Relaxed structures from a DFT study of these cases:
- atomic C on the Al/Sc-terminated Al3Sc(111) surface; 1.1 C atoms/nm²
- subsurface interstitial C under the Al/Sc-terminated Al3Sc(111) surface; 1.1 C atoms/nm²
- inward diffusion of C at the Al/Sc-terminated Al3Sc(111) surface; 1.1 C atoms/nm²
- outward diffusion of C at the Al/Sc-terminated Al3Sc(111) surface; 1.1 C atoms/nm²
- the transition state for diffusion of C into the Al/Sc-terminated Al3Sc(111) surface; 1.1 C atoms/nm²

They can include metastable forms, forms that only their symmetry keeps from distorting, and reference structures, such as a clean host or a free molecule. Many lattices were held, and may come from another functional. Learned potentials proposed many of the starting structures, and made any amorphous part.

A slab (54 Al, 1 C and 18 Sc atoms), relaxed in rev-vdW-DF2 with the first 24 atoms held:
73
Lattice="10.0212 0 0 -5.0106 8.6786 0 0 0 25.3" pbc="T T F"
Sc 3.34 0 5.5
Al 8.351 0 5.5
Al 0.835 1.446 5.5
Al 5.846 1.446 5.5
Sc -1.67 2.893 5.5
Al 3.34 2.893 5.5
Al 0.835 4.339 5.5
Al 5.846 4.339 5.5
Al -1.67 5.786 5.5
Sc 3.34 5.786 5.5
Al -4.176 7.232 5.5
Al 0.835 7.232 5.5
Al 1.67 0 7.862
Sc 6.681 0 7.862
Al -0.835 1.446 7.862
Al 4.176 1.446 7.862
Sc 1.67 2.893 7.862
Al 6.681 2.893 7.862
Al -0.835 4.339 7.862
Al 4.175 4.339 7.862
Sc -3.34 5.786 7.862
Al 1.67 5.786 7.862
Al -0.835 7.232 7.862
Al 4.175 7.232 7.862
Sc 0.01 0.001 10.234
Al 5.01 0.005 10.238
Al 2.502 1.454 10.244
Al 7.518 1.45 10.229
Al 0.009 2.891 10.24
Sc 5.006 2.902 10.234
Al 2.503 4.342 10.243
Al 7.51 4.346 10.24
Sc -0.001 5.784 10.233
Al 5.019 5.787 10.244
Al -2.501 7.231 10.243
Al 2.51 7.235 10.237
Sc 3.356 0.002 12.644
Al 8.37 -0.001 12.569
Al 0.841 1.443 12.62
Al 5.835 1.464 12.569
Al 3.326 2.908 12.618
Sc 8.347 2.887 12.618
Al 0.817 4.344 12.609
Al 5.839 4.343 12.621
Al -1.657 5.772 12.609
Sc 3.334 5.8 12.644
Al -4.156 7.228 12.618
Al 0.831 7.225 12.584
Sc 6.709 0.05 14.881
Al -0.832 1.472 15.017
Al 4.142 1.467 14.997
Sc 1.655 2.906 14.968
Al 6.701 2.909 15.017
Al -0.863 4.292 15.025
Sc -3.323 5.78 14.968
Al 1.667 5.773 15.029
Al -0.846 7.223 15.029
Al 4.209 7.214 14.997
Al 4.147 4.383 15.053
Al -3.289 8.676 15.053
C 0.826 7.219 16.234
Sc 4.992 2.845 17.292
Sc 4.976 8.64 17.292
Sc -0.062 5.68 17.417
Al 4.988 -0.001 17.462
Al 2.467 1.401 17.499
Al 7.497 1.418 17.543
Al -0.065 2.795 17.509
Al 7.461 4.236 17.51
Al 4.987 5.731 17.499
Al 2.513 7.215 17.462
Al 2.529 4.295 17.618
Al -2.558 7.232 17.619

A slab (54 Al, 1 C and 18 Sc atoms), relaxed in rev-vdW-DF2 with the first 24 atoms held:
73
Lattice="10.0212 0 0 -5.0106 8.6786 0 0 0 25.3" pbc="T T F"
Sc 3.34 0 5.5
Al 8.351 0 5.5
Al 0.835 1.446 5.5
Al 5.846 1.446 5.5
Sc -1.67 2.893 5.5
Al 3.34 2.893 5.5
Al 0.835 4.339 5.5
Al 5.846 4.339 5.5
Al -1.67 5.786 5.5
Sc 3.34 5.786 5.5
Al -4.176 7.232 5.5
Al 0.835 7.232 5.5
Al 1.67 0 7.862
Sc 6.681 0 7.862
Al -0.835 1.446 7.862
Al 4.176 1.446 7.862
Sc 1.67 2.893 7.862
Al 6.681 2.893 7.862
Al -0.835 4.339 7.862
Al 4.175 4.339 7.862
Sc -3.34 5.786 7.862
Al 1.67 5.786 7.862
Al -0.835 7.232 7.862
Al 4.175 7.232 7.862
Sc 0 0 10.239
Al 5.014 0.003 10.225
Al 7.515 1.449 10.24
Al 2.507 1.453 10.222
Al -0.006 2.901 10.226
Sc 5.014 2.899 10.245
Al 2.502 4.338 10.231
Sc -0.006 5.79 10.247
Al 5.014 5.784 10.239
Al -2.508 7.228 10.238
Al 2.497 7.242 10.249
Al -2.511 4.357 10.263
Sc 3.36 0.011 12.579
Al 5.868 1.432 12.593
Al 0.828 1.486 12.55
Sc -1.661 2.894 12.626
Al 3.356 2.899 12.599
Al 0.828 4.346 12.607
Sc 3.334 5.769 12.606
Al 0.826 7.215 12.628
Al 5.854 7.201 12.605
Al 3.346 8.664 12.618
Al 5.859 4.354 12.651
Al -1.67 5.805 12.688
Al 1.579 0.067 14.783
Al 4.202 1.473 14.896
Sc 1.685 2.898 14.934
Al 9.181 1.436 15.036
Al 6.728 2.87 15.01
Al -0.848 4.333 15.043
Al 1.674 5.759 15.018
Al 4.093 7.18 14.963
Sc 1.636 8.651 14.967
Al 4.171 4.361 15.063
Sc -3.35 5.865 15.141
Al -0.973 7.396 15.309
C -2.756 7.8 16.4
Al 2.71 1.057 17.223
Sc -4.826 8.42 17.205
Sc 5.067 2.728 17.295
Sc 0.079 5.603 17.384
Al 2.575 7.072 17.427
Al 7.624 1.319 17.505
Al 0.131 2.665 17.523
Al 7.637 4.084 17.474
Al 2.572 4.236 17.505
Al 4.936 5.586 17.739
Al 0.166 8.517 17.696
Al -2.506 6.77 18.107

A slab (54 Al, 1 C and 18 Sc atoms), relaxed in rev-vdW-DF2 with the first 24 atoms held:
73
Lattice="10.0212 0 0 -5.0106 8.6786 0 0 0 25.3" pbc="T T F"
Sc 3.34 0 5.5
Al 8.351 0 5.5
Al 0.835 1.446 5.5
Al 5.846 1.446 5.5
Sc -1.67 2.893 5.5
Al 3.34 2.893 5.5
Al 0.835 4.339 5.5
Al 5.846 4.339 5.5
Al -1.67 5.786 5.5
Sc 3.34 5.786 5.5
Al -4.176 7.232 5.5
Al 0.835 7.232 5.5
Al 1.67 0 7.862
Sc 6.681 0 7.862
Al -0.835 1.446 7.862
Al 4.176 1.446 7.862
Sc 1.67 2.893 7.862
Al 6.681 2.893 7.862
Al -0.835 4.339 7.862
Al 4.175 4.339 7.862
Sc -3.34 5.786 7.862
Al 1.67 5.786 7.862
Al -0.835 7.232 7.862
Al 4.175 7.232 7.862
Al 5.018 0.001 10.244
Al 2.509 1.449 10.238
Al 7.52 1.446 10.243
Al 0 2.898 10.238
Sc 5.02 2.894 10.234
Al -2.508 4.347 10.244
Al 2.507 4.343 10.228
Sc -0.004 5.794 10.234
Al 5.019 5.784 10.24
Al -2.508 7.235 10.243
Al 2.5 7.239 10.24
Sc 5.01 8.677 10.233
Sc 3.333 0.013 12.645
Al 0.83 1.438 12.584
Al 5.865 1.44 12.618
Sc -1.656 2.893 12.645
Al 3.357 2.891 12.569
Al 5.851 4.333 12.621
Al 0.825 4.354 12.569
Al -1.686 5.799 12.618
Sc 3.336 5.779 12.618
Al 0.827 7.233 12.621
Al 5.827 7.234 12.608
Al 3.351 8.664 12.608
Sc 1.697 2.939 14.882
Al 4.208 1.426 14.997
Al 9.175 1.432 15.029
Al -0.869 4.357 14.997
Al 4.177 4.362 15.017
Al 1.689 5.799 15.017
Sc 6.665 5.795 14.968
Al 4.147 7.183 15.023
Al -3.347 8.662 15.029
Sc 1.686 8.67 14.968
Al 6.733 2.887 15.056
Al -0.867 7.274 15.056
C 0.825 1.43 16.239
Sc 4.976 2.85 17.293
Sc -0.02 5.735 17.293
Sc 4.947 8.569 17.419
Al 2.515 1.428 17.461
Al -0.021 2.892 17.461
Al 2.486 4.306 17.543
Al 7.477 4.289 17.505
Al 4.946 5.684 17.512
Al 2.449 7.126 17.512
Al -0.025 8.62 17.505
Al 7.46 1.439 17.626
Al -2.485 7.18 17.626

A slab (54 Al, 1 C and 18 Sc atoms), relaxed in rev-vdW-DF2 with the first 24 atoms held:
73
Lattice="10.0212 0 0 -5.0106 8.6786 0 0 0 25.3" pbc="T T F"
Sc 3.34 0 5.5
Al 8.351 0 5.5
Al 0.835 1.446 5.5
Al 5.846 1.446 5.5
Sc -1.67 2.893 5.5
Al 3.34 2.893 5.5
Al 0.835 4.339 5.5
Al 5.846 4.339 5.5
Al -1.67 5.786 5.5
Sc 3.34 5.786 5.5
Al -4.176 7.232 5.5
Al 0.835 7.232 5.5
Al 1.67 0 7.862
Sc 6.681 0 7.862
Al -0.835 1.446 7.862
Al 4.176 1.446 7.862
Sc 1.67 2.893 7.862
Al 6.681 2.893 7.862
Al -0.835 4.339 7.862
Al 4.175 4.339 7.862
Sc -3.34 5.786 7.862
Al 1.67 5.786 7.862
Al -0.835 7.232 7.862
Al 4.175 7.232 7.862
Sc 0.003 0.004 10.238
Al 5.016 0.004 10.235
Al 7.521 1.448 10.233
Al 2.501 1.46 10.247
Al 0.014 2.896 10.247
Sc 5.01 2.898 10.236
Al -2.505 4.346 10.235
Al 2.504 4.336 10.243
Sc 0.005 5.788 10.236
Al 5.015 5.79 10.234
Al -2.506 7.237 10.233
Al 2.507 7.238 10.234
Sc 3.347 0 12.61
Al 8.356 0.006 12.6
Al 0.842 1.459 12.629
Al 5.845 1.452 12.6
Sc -1.673 2.898 12.61
Al 3.326 2.898 12.621
Al 0.847 4.33 12.621
Al 5.847 4.336 12.6
Al -1.664 5.788 12.6
Sc 3.347 5.797 12.608
Al -4.172 7.239 12.599
Al 0.833 7.231 12.6
Sc 6.683 0.006 14.932
Sc -3.335 5.791 14.932
Al 4.189 1.429 14.996
Al 9.171 1.454 14.99
Al 6.717 2.897 15.018
Al -0.856 4.341 14.996
Al 4.185 4.363 14.987
Al 1.686 5.805 14.987
Al 4.162 7.207 15.025
Al -0.849 7.266 15.018
Al -3.326 8.669 14.989
Sc 1.676 2.902 15.116
Sc 0.017 0.029 17.307
Sc 4.99 2.896 17.285
Sc 0.014 5.769 17.285
Al 2.653 1.2 17.405
Al -0.286 2.897 17.405
Al 2.659 4.605 17.413
Al 7.462 4.345 17.508
Al 5.051 5.835 17.534
Al 2.529 7.292 17.534
Al 0.033 8.634 17.508
Al 7.47 1.45 17.569
C 1.678 2.905 17.553
Al -2.478 7.194 17.568

A slab (54 Al, 1 C and 18 Sc atoms), relaxed in rev-vdW-DF2 with the first 24 atoms held:
73
Lattice="10.0212 0 0 -5.0106 8.6786 0 0 0 25.3" pbc="T T F"
Sc 3.34 0 5.5
Al 8.351 0 5.5
Al 0.835 1.446 5.5
Al 5.846 1.446 5.5
Sc -1.67 2.893 5.5
Al 3.34 2.893 5.5
Al 0.835 4.339 5.5
Al 5.846 4.339 5.5
Al -1.67 5.786 5.5
Sc 3.34 5.786 5.5
Al -4.176 7.232 5.5
Al 0.835 7.232 5.5
Al 1.67 0 7.862
Sc 6.681 0 7.862
Al -0.835 1.446 7.862
Al 4.176 1.446 7.862
Sc 1.67 2.893 7.862
Al 6.681 2.893 7.862
Al -0.835 4.339 7.862
Al 4.175 4.339 7.862
Sc -3.34 5.786 7.862
Al 1.67 5.786 7.862
Al -0.835 7.232 7.862
Al 4.175 7.232 7.862
Al 2.523 1.445 10.25
Al 7.515 1.446 10.216
Al 0.026 2.899 10.218
Al 2.509 4.342 10.243
Al -2.513 4.365 10.218
Sc -0.003 5.78 10.241
Al 5 5.8 10.25
Al -2.505 7.236 10.243
Sc -0.005 0.011 10.255
Sc 5.022 2.894 10.255
Al 2.482 7.247 10.25
Al 0.025 8.666 10.25
Al 0.854 1.431 12.604
Al 5.834 1.425 12.639
Al 3.351 2.882 12.636
Sc -1.636 2.951 12.573
Al 0.854 4.346 12.614
Al 5.824 4.348 12.603
Al -1.674 5.804 12.614
Sc 3.33 5.782 12.638
Al 0.81 7.188 12.629
Al 5.832 7.236 12.635
Sc -1.667 8.667 12.638
Al 3.326 8.657 12.638
C 7.488 1.4 13.839
Sc 1.626 2.846 14.94
Sc 6.663 5.724 14.94
Al 9.157 1.421 15.033
Al 6.677 2.855 15.037
Al -0.852 4.309 15.033
Al 4.141 4.292 15.008
Al 1.675 5.698 15.04
Al -0.911 7.19 15.039
Al -3.361 8.624 15.008
Al 4.089 1.369 15.065
Al 4.153 7.118 15.064
Sc 1.605 8.562 15.096
Sc 4.98 2.822 17.295
Sc -0.021 5.746 17.327
Sc 4.966 8.616 17.295
Al 2.459 1.378 17.485
Al -0.064 2.832 17.486
Al 2.484 4.289 17.543
Al 7.495 4.255 17.491
Al 4.975 5.71 17.487
Al -2.536 7.189 17.542
Al 7.493 1.409 17.626
Al 2.498 7.132 17.608
Al -0.081 8.622 17.608

A slab (54 Al, 1 C and 18 Sc atoms), relaxed in rev-vdW-DF2 with the first 24 atoms held:
73
Lattice="10.0212 0 0 -5.0106 8.6786 0 0 0 25.3" pbc="T T F"
Sc 3.34 0 5.5
Al 8.351 0 5.5
Al 0.835 1.446 5.5
Al 5.846 1.446 5.5
Sc -1.67 2.893 5.5
Al 3.34 2.893 5.5
Al 0.835 4.339 5.5
Al 5.846 4.339 5.5
Al -1.67 5.786 5.5
Sc 3.34 5.786 5.5
Al -4.176 7.232 5.5
Al 0.835 7.232 5.5
Al 1.67 0 7.862
Sc 6.681 0 7.862
Al -0.835 1.446 7.862
Al 4.176 1.446 7.862
Sc 1.67 2.893 7.862
Al 6.681 2.893 7.862
Al -0.835 4.339 7.862
Al 4.175 4.339 7.862
Sc -3.34 5.786 7.862
Al 1.67 5.786 7.862
Al -0.835 7.232 7.862
Al 4.175 7.232 7.862
Sc 0.028 0.004 10.233
Al 2.487 1.475 10.241
Al 7.553 1.472 10.221
Sc 4.989 2.91 10.201
Al 2.502 4.374 10.237
Al -2.508 7.23 10.243
Al -0.04 8.656 10.165
Al -0.006 2.91 10.277
Al 7.498 4.339 10.32
Sc -0.003 5.8 10.251
Al 5.027 5.789 10.259
Al 2.512 7.252 10.252
Al 5.861 1.283 12.332
Sc 3.332 0.009 12.601
Al 0.86 1.49 12.648
Al 3.311 2.921 12.559
Al 0.856 4.378 12.633
Al 0.868 7.246 12.638
Al -4.144 7.268 12.645
Al 3.43 8.672 12.576
Al -1.675 5.792 12.652
Sc 3.407 5.799 12.663
Sc 8.29 2.868 12.781
Al 5.779 4.16 12.87
C 6.203 2.362 13.902
Sc 6.798 0.307 14.854
Al 4.393 1.793 14.894
Sc 1.81 3.046 14.978
Al 1.812 0.182 15.07
Al -0.656 1.601 15.105
Al -0.697 4.51 15.058
Sc -3.222 6.001 15.061
Al 1.795 5.976 15.052
Al 4.265 7.397 15.072
Al -0.736 7.498 15.055
Al 4.233 4.592 15.189
Al 7.044 3.167 15.457
Sc 0.092 6.016 17.345
Sc 0.121 0.198 17.382
Al 5.119 0.254 17.454
Al 0.09 3.125 17.546
Sc 5.089 3.141 17.51
Al 2.609 7.452 17.515
Al 2.617 1.632 17.554
Al 2.561 4.574 17.602
Al 5.06 6.024 17.599
Al -2.381 7.489 17.607
Al 7.627 1.636 17.683
Al -2.393 4.603 17.758
